Pd12Ag3Sn (P4/mmm)

This crystal was derived from Ni12Zn3Sn (P4/mmm; itself a constructed crystal) by replacing Zn by Ag, then replacing Ni by Pd.

Method
The geometry is from PBEsol (VASP, 450 eV cutoff) under symmetry constraints. Values from the machine-learned potential MACE-MPA-0 and r2SCAN (VASP) follow a separate relaxation.

Computing times, on virtual CPUs of a shared Intel Xeon server
Method | k-points | One run
PBEsol (VASP) | 9×9×2 | not given
r2SCAN (VASP) | 9×9×2 | not given
TM (VASP) | 9×9×2 | not given
MACE-MPA-0 | n/a | under 1 s on 1 CPU
PBEsol+DMFT (w2dynamics) | 10×10×2 | 31 min on 16 CPUs
One run is the wall time to compute the 16-atom cell from scratch, at fixed geometry with those k-points, plus any analysis of its bands, orbitals and charges, which differs between methods. DMFT's k-points and times are for primitive cells, which can have fewer atoms, and one run covers its bands and all the iterations of its loop.

The density of states is a broadened average over interpolated bands, and can be 20% or more from the value at the Fermi level itself.

Structure
The crystal is tetragonal (P4/mmm). Its primitive cell in POSCAR format:
Pd12Ag3Sn
1.0
3.9477 0 0
0 3.9477 0
0 0 15.5671
Pd Ag Sn
12 3 1
Direct
0 0 0
0 0 0.5
0 0 0.2481
0 0 0.7519
0 0.5 0.124
0 0.5 0.876
0.5 0 0.124
0.5 0 0.876
0 0.5 0.3742
0 0.5 0.6258
0.5 0 0.3742
0.5 0 0.6258
0.5 0.5 0
0.5 0.5 0.2487
0.5 0.5 0.7513
0.5 0.5 0.5

Properties
Property | PBEsol | MACE-MPA-0 | r2SCAN
Formation energy (eV/atom) | −0.137 | −0.140 | −0.142
Volume per atom (Å³) | 15.16 | 16.19 | 15.64
Bulk modulus (GPa) | n/a | 129 | n/a
Density of states within 0.4 eV of E_F (states/eV per atom) | 0.92 | n/a | 0.87

It has no band gap in PBEsol, and the states at the Fermi level are mainly Pd d. Dynamical mean-field theory (PBEsol+DMFT in w2dynamics; U = 5.1 eV and J = 0.7 eV on Pd d) describes the paramagnet at 600 K. Such results depend on U and J. The paramagnet is a Fermi liquid. It has a mass enhancement of 1.1 and no large unscreened d moment.

Stability
At 0 K, MACE-MPA-0 finds no imaginary vibration in a supercell of 64 atoms.